Relaxed structures: Pm-3m BaMoO3(110) on P6/mmm ThIr5(10-10)

4 cells of BaMoO3(110) on 4 of ThIr5(10-10), with [1-11] along [1-213]; the film is strained by +2.3% and −2.6% in the plane and +0.4% along its normal. The learned potential PET-MAD placed the film on the substrate, for up to three pairs of terminations. DFT then relaxed up to 6 Å on each side of the interface, with the rest of the substrate held and the rest of the film rigid, and the same atoms of each slab alone.

The interface (20 Ba, 60 Ir, 20 Mo, 60 O and 12 Th atoms), relaxed in r2SCAN+rVV10:
172
Lattice="4.3327 5.281 0 -8.6655 10.5621 0 0 0 40.32" pbc="T T F"
Ir 0 5.269 6.576
Ir -4.333 10.55 6.576
Ir 0 10.55 6.576
Ir -4.333 15.831 6.576
Ir -2.165 4.019 7.056
Ir 2.167 4.019 7.056
Ir -2.165 6.525 7.058
Ir 2.168 6.525 7.058
Ir -6.498 9.3 7.056
Ir -2.165 9.301 7.056
Ir -6.498 11.806 7.058
Ir -2.165 11.806 7.058
Ir 0 2.629 7.224
Ir -4.333 7.91 7.224
Ir 0 7.91 7.224
Ir -4.333 13.191 7.224
Ir -2.166 7.92 9.208
Ir 2.167 7.92 9.208
Ir -6.499 13.201 9.208
Ir -2.166 13.201 9.208
Th -0.019 5.274 9.376
Th 4.313 5.274 9.376
Th -4.352 10.555 9.376
Th -0.019 10.555 9.376
Ir 0.002 2.637 10.724
Ir -4.33 7.918 10.724
Ir 0.002 7.918 10.724
Ir -4.33 13.2 10.724
Ir -2.166 3.961 11.52
Ir 2.166 3.961 11.52
Ir -2.166 6.601 11.52
Ir 2.166 6.601 11.52
Ir -6.499 9.242 11.52
Ir -2.166 9.242 11.52
Ir -6.499 11.882 11.52
Ir -2.166 11.882 11.52
Ir 0 0 12.282
Ir -4.333 5.281 12.282
Ir 0 5.281 12.282
Ir -4.333 10.562 12.282
Th -0.004 2.634 13.784
Ir 2.154 5.332 13.81
Th -4.351 7.891 13.766
Th -0.013 7.937 13.76
Ir -6.482 10.485 13.832
Ir -2.136 10.645 13.838
Th -4.351 13.168 13.774
Ir -2.21 5.275 13.855
Ir 0.008 5.322 15.219
Ir 4.306 5.26 15.214
Ir -4.336 10.523 15.33
Ir 0.032 10.467 15.441
Ir -2.187 9.214 15.944
Ir -2.075 3.926 16.084
Ir 2.111 3.898 16.123
Ir 2.152 6.597 16.093
Ir -6.545 9.203 16.145
Ir -6.536 11.843 16.074
Ir -2.113 6.656 16.155
Ir -2.118 11.861 16.218
Ir -4.343 7.994 16.926
Ir -4.326 13.109 16.854
Ir -0.029 2.582 17.027
Ir 0.13 8.085 17.082
Th 4.174 5.14 18.035
Th -0.123 5.27 18.064
Th -3.941 5.524 18.309
Ir -2.103 8.271 18.309
Th -4.454 10.643 18.286
Ir -6.465 12.974 18.448
Ir 1.993 7.163 18.673
Ir -6.312 8.039 18.72
O -1.9 5.09 19.676
O -3.156 9.108 19.839
O -0.69 1.164 19.904
O -3.782 12.98 19.942
Mo -4.783 8.411 20.621
O -5.102 10.665 20.706
Mo -5.577 12.78 20.653
O -4.034 6.557 20.847
O 2.636 4.146 21.029
Ba -0.073 3.392 21.083
Mo 2.081 6.092 21.059
Ba -1.272 7.382 21.136
O 1.504 8.078 21.141
Mo -3.298 4.641 21.16
Ba -7.659 10.015 21.255
Ba -2.408 11.16 21.276
O -5.794 8.3 22.311
O -6.863 12.367 22.279
O 0.7 5.753 22.454
O -1.978 5.149 22.571
O 3.392 6.387 22.632
O -0.335 9.654 22.568
O -3.019 8.966 22.702
O -4.114 12.961 22.682
Ba -4.897 10.683 23.823
Mo 0.533 1.469 23.916
O -0.009 3.438 23.91
Ba 2.711 4.045 23.888
Mo -0.54 5.418 23.937
Ba -3.832 6.755 23.909
O -7.574 10.044 23.944
Mo -2.721 13.329 23.947
O -1.08 7.388 23.994
Ba 1.626 8.041 23.975
Mo -1.63 9.34 23.988
O -2.174 11.328 23.989
O -5.646 8.392 25.335
O -6.746 12.346 25.32
O -0.788 1.128 25.39
O -1.889 5.072 25.389
O 0.828 5.729 25.359
O -2.939 9.031 25.433
O -0.251 9.7 25.404
O -4.022 13.011 25.416
Ba -0.005 3.424 26.796
O 2.704 4.084 26.795
Mo -3.255 4.744 26.795
Mo 2.161 6.064 26.795
O -3.795 6.724 26.795
Ba -1.089 7.385 26.796
O 1.621 8.045 26.795
Mo -4.338 8.704 26.795
Ba -7.588 10.025 26.796
O -4.878 10.685 26.795
Ba -2.172 11.346 26.796
Mo -5.422 12.665 26.795
O -0.822 1.117 28.226
O -1.905 5.078 28.226
O 0.809 5.733 28.226
O -5.69 8.373 28.226
O -2.989 9.039 28.226
O -0.274 9.693 28.226
O -6.773 12.334 28.226
O -4.072 13 28.226
Ba 2.681 4.076 29.641
Ba -3.819 6.716 29.641
Ba 1.597 8.037 29.641
Ba -4.902 10.677 29.641
Mo 0.539 1.444 29.659
O -0.003 3.426 29.68
Mo -0.544 5.405 29.659
O -1.086 7.387 29.68
Mo -1.627 9.366 29.659
O -7.585 10.027 29.68
O -2.169 11.348 29.68
Mo -2.71 13.327 29.659
O -0.886 1.088 30.984
O -1.969 5.049 30.984
O -3.053 9.01 30.984
O -4.136 12.971 30.984
O 0.758 5.731 31.148
O -5.742 8.371 31.148
O -0.326 9.692 31.148
O -6.825 12.332 31.148
O 2.717 4.08 32.476
Mo -3.105 4.811 32.514
Mo 2.311 6.132 32.514
O -3.782 6.72 32.476
O 1.634 8.041 32.476
Mo -4.188 8.772 32.514
O -4.865 10.681 32.476
Mo -5.271 12.733 32.514
Ba 0.041 3.465 32.597
Ba -1.042 7.426 32.597
Ba -7.542 10.067 32.597
Ba -2.126 11.387 32.597
O -0.865 1.118 33.833
O -1.948 5.079 33.833
O -3.031 9.039 33.833
O -4.115 13 33.833

The strained slab of Pm-3m BaMoO3(110) alone (20 Ba, 20 Mo and 60 O atoms), relaxed in r2SCAN+rVV10:
100
Lattice="4.3327 5.281 0 -8.6655 10.5621 0 0 0 28" pbc="T T F"
O -0.805 1.132 7.024
O -1.889 5.092 7.024
O -2.972 9.053 7.024
O -4.055 13.014 7.024
Ba 0.03 3.488 8.159
Ba -1.053 7.449 8.159
Ba -7.553 10.089 8.159
Ba -2.136 11.41 8.159
O 2.719 4.074 8.294
Mo -3.123 4.845 8.297
Mo 2.293 6.165 8.297
O -3.78 6.715 8.294
O 1.636 8.035 8.294
Mo -4.206 8.806 8.297
O -4.863 10.675 8.294
Mo -5.289 12.766 8.297
O 0.772 5.737 9.639
O -5.727 8.378 9.639
O -0.311 9.698 9.639
O -6.81 12.338 9.639
O -1.975 5.016 9.862
O 3.441 6.336 9.862
O -3.058 8.976 9.862
O -4.141 12.937 9.862
Mo 0.573 1.44 11.123
O 0.026 3.42 11.106
Mo -0.51 5.401 11.123
O -1.057 7.381 11.106
Mo -1.593 9.362 11.123
O -7.556 10.021 11.106
O -2.14 11.341 11.106
Mo -2.676 13.323 11.123
Ba 2.719 4.076 11.157
Ba -3.78 6.717 11.157
Ba 1.636 8.037 11.157
Ba -4.863 10.677 11.157
O 0.844 5.731 12.547
O -5.656 8.371 12.547
O -0.24 9.691 12.547
O -6.739 12.332 12.547
O -0.778 1.114 12.607
O -1.861 5.075 12.607
O -2.945 9.036 12.607
O -4.028 12.996 12.607
Ba 0.007 3.419 13.997
O 2.716 4.079 13.996
Mo -3.243 4.738 13.996
Mo 2.173 6.059 13.996
O -3.783 6.719 13.996
Ba -1.076 7.38 13.997
O 1.633 8.039 13.996
Mo -4.326 8.699 13.996
Ba -7.575 10.02 13.997
O -4.866 10.68 13.996
Ba -2.159 11.341 13.997
Mo -5.409 12.66 13.996
O -0.81 1.112 15.428
O -1.893 5.073 15.428
O 0.822 5.727 15.428
O -5.677 8.368 15.428
O -2.976 9.034 15.428
O -0.261 9.688 15.428
O -6.761 12.329 15.428
O -4.059 12.995 15.428
Ba 2.693 4.071 16.843
Ba -3.806 6.711 16.843
Ba 1.61 8.031 16.843
Ba -4.889 10.672 16.843
Mo 0.552 1.439 16.861
O 0.01 3.421 16.881
Mo -0.531 5.4 16.861
O -1.074 7.382 16.881
Mo -1.615 9.361 16.861
O -7.573 10.022 16.881
O -2.157 11.342 16.881
Mo -2.698 13.321 16.861
O -0.874 1.083 18.186
O -1.957 5.044 18.186
O -3.04 9.005 18.186
O -4.123 12.965 18.186
O 0.77 5.726 18.349
O -5.729 8.366 18.349
O -0.313 9.686 18.349
O -6.812 12.327 18.349
O 2.73 4.075 19.677
Mo -3.092 4.806 19.716
Mo 2.324 6.126 19.716
O -3.77 6.715 19.677
O 1.646 8.035 19.677
Mo -4.176 8.767 19.716
O -4.853 10.676 19.677
Mo -5.259 12.728 19.716
Ba 0.053 3.46 19.798
Ba -1.03 7.421 19.798
Ba -7.529 10.061 19.798
Ba -2.113 11.382 19.798
O -0.853 1.112 21.034
O -1.936 5.073 21.034
O -3.019 9.034 21.034
O -4.102 12.995 21.034

The interface (20 Ba, 60 Ir, 20 Mo, 60 O and 12 Th atoms), relaxed in r2SCAN+rVV10:
172
Lattice="4.3327 5.281 0 -8.6655 10.5621 0 0 0 40.96" pbc="T T F"
Ir -2.169 5.432 6.809
Ir 2.163 5.432 6.809
Ir -6.502 10.713 6.809
Ir -2.169 10.713 6.809
Th -0.038 2.402 7.059
Th -4.371 7.683 7.059
Th -0.038 7.683 7.059
Th -4.371 12.964 7.059
Ir -0.003 5.081 8.228
Ir -4.336 10.362 8.228
Ir -0.003 10.362 8.228
Ir -4.336 15.643 8.228
Ir -2.175 3.677 8.834
Ir 2.158 3.677 8.834
Ir -6.508 8.958 8.834
Ir -2.175 8.958 8.834
Ir -2.176 6.298 9.269
Ir 2.157 6.298 9.269
Ir -6.508 11.579 9.269
Ir -2.176 11.579 9.269
Ir -0.003 2.53 9.895
Ir -4.336 7.811 9.895
Ir -0.003 7.811 9.895
Ir -4.336 13.092 9.895
Ir -2.174 2.683 11.32
Ir 2.159 2.683 11.32
Ir -6.507 7.964 11.32
Ir -2.174 7.964 11.32
Th -0.057 5.22 11.408
Th 4.276 5.22 11.408
Th -4.39 10.501 11.408
Th -0.057 10.501 11.408
Ir 0 2.641 12.859
Ir -4.333 7.922 12.859
Ir 0 7.922 12.859
Ir -4.333 13.203 12.859
Ir -2.166 3.961 13.621
Ir 2.166 3.961 13.621
Ir -2.166 6.601 13.621
Ir 2.166 6.601 13.621
Ir -6.499 9.242 13.621
Ir -2.166 9.242 13.621
Ir -6.499 11.882 13.621
Ir -2.166 11.882 13.621
Ir -4.332 5.309 14.354
Ir -4.319 15.784 14.437
Ir -4.344 10.566 14.539
Ir -0.023 5.245 14.678
Th 0.067 7.975 15.749
Th 0.012 2.6 15.833
Th -4.288 7.96 15.772
Ir 2.266 5.312 15.91
Ir -2.06 10.61 15.881
Th -4.313 13.129 15.88
Ir -2.312 5.199 15.986
Ir -6.579 10.454 15.986
Ir -0.149 5.485 17.494
Ir 4.29 5.328 17.818
Ir -0.031 10.546 17.809
Ir 1.978 3.919 17.996
Ir -2.298 9.24 18.024
Ir -2.399 11.937 18.044
Ir 2.077 6.706 18.061
Ir -6.316 11.919 18.105
Ir -2.115 3.928 18.209
Ir -6.543 9.297 18.393
Ir -4.431 7.835 18.472
Ir -0.183 8.007 18.545
Ir -0.024 2.356 18.859
Ir -2.283 6.468 18.926
Ir -4.504 13.544 19.033
Ir -4.266 10.479 19.051
O -6.72 9.492 20.445
O 0.896 3.009 20.481
O -0.072 7.094 20.497
O -1.464 10.917 20.464
Ba 1.55 5.316 21.167
Mo -1.744 6.617 21.233
Mo -3.035 10.532 21.18
Mo -4.006 14.397 21.301
Ba 0.341 9.375 21.415
O -0.19 0.532 21.473
Mo -0.691 2.702 21.485
O -1.227 4.615 21.465
Ba -5.074 7.834 21.507
O -2.385 8.548 21.46
Ba -6.222 11.788 21.483
O -3.448 12.424 21.616
O -3.153 6.245 22.785
O 2.202 7.574 22.78
O -4.292 10.149 22.762
O -5.409 14.099 22.757
O 0.531 2.91 23.02
O -0.487 6.926 23.032
O -7.01 9.485 23.029
O -1.517 10.839 23.091
Ba -0.149 0.58 24.241
Ba -2.293 8.563 24.21
Mo 2.009 3.269 24.273
Ba -1.218 4.643 24.255
O 1.489 5.262 24.272
Mo -4.45 5.918 24.304
Mo 0.956 7.235 24.26
O -4.999 7.894 24.336
O 0.437 9.226 24.32
Mo -5.562 9.853 24.3
O -6.107 11.838 24.315
Ba -3.397 12.478 24.259
O -3.078 6.255 25.706
O 2.328 7.564 25.698
O -4.179 10.204 25.701
O -5.276 14.166 25.694
O 0.69 2.95 25.752
O -0.371 6.905 25.764
O -6.888 9.543 25.764
O -1.433 10.873 25.784
O -0.137 0.631 27.138
Mo -0.68 2.611 27.139
O -1.22 4.592 27.138
Ba 1.487 5.252 27.139
Mo -1.763 6.572 27.139
Ba -5.012 7.893 27.139
O -2.303 8.553 27.138
Ba 0.404 9.213 27.139
Mo -2.846 10.533 27.139
Ba -6.096 11.854 27.139
O -3.386 12.513 27.138
Mo -3.93 14.493 27.139
O 0.67 2.946 28.57
O -3.114 6.24 28.57
O -0.413 6.906 28.57
O 2.302 7.561 28.57
O -6.912 9.547 28.57
O -4.197 10.201 28.57
O -1.496 10.867 28.57
O -5.281 14.162 28.57
Ba -0.16 0.623 29.985
Mo 2.032 3.272 30.003
Ba -1.243 4.584 29.985
O 1.489 5.254 30.023
Mo -4.468 5.913 30.003
Mo 0.948 7.233 30.003
O -5.01 7.895 30.023
Ba -2.326 8.544 29.985
O 0.406 9.215 30.023
Mo -5.551 9.874 30.003
O -6.093 11.855 30.023
Ba -3.41 12.505 29.985
O 0.606 2.916 31.328
O -0.477 6.877 31.328
O -6.976 9.518 31.328
O -1.56 10.838 31.328
O -3.166 6.239 31.491
O 2.25 7.559 31.491
O -4.25 10.2 31.491
O -5.333 14.16 31.491
O -0.123 0.627 32.819
O -1.207 4.588 32.819
O -2.29 8.548 32.819
O -3.373 12.509 32.819
Mo -0.529 2.679 32.858
Ba 1.533 5.294 32.941
Mo -1.613 6.639 32.858
Ba -4.966 7.934 32.941
Ba 0.45 9.254 32.941
Mo -2.696 10.6 32.858
Ba -6.049 11.895 32.941
Mo -3.779 14.561 32.858
O 0.627 2.946 34.176
O -0.456 6.907 34.176
O -6.955 9.547 34.176
O -1.539 10.867 34.176
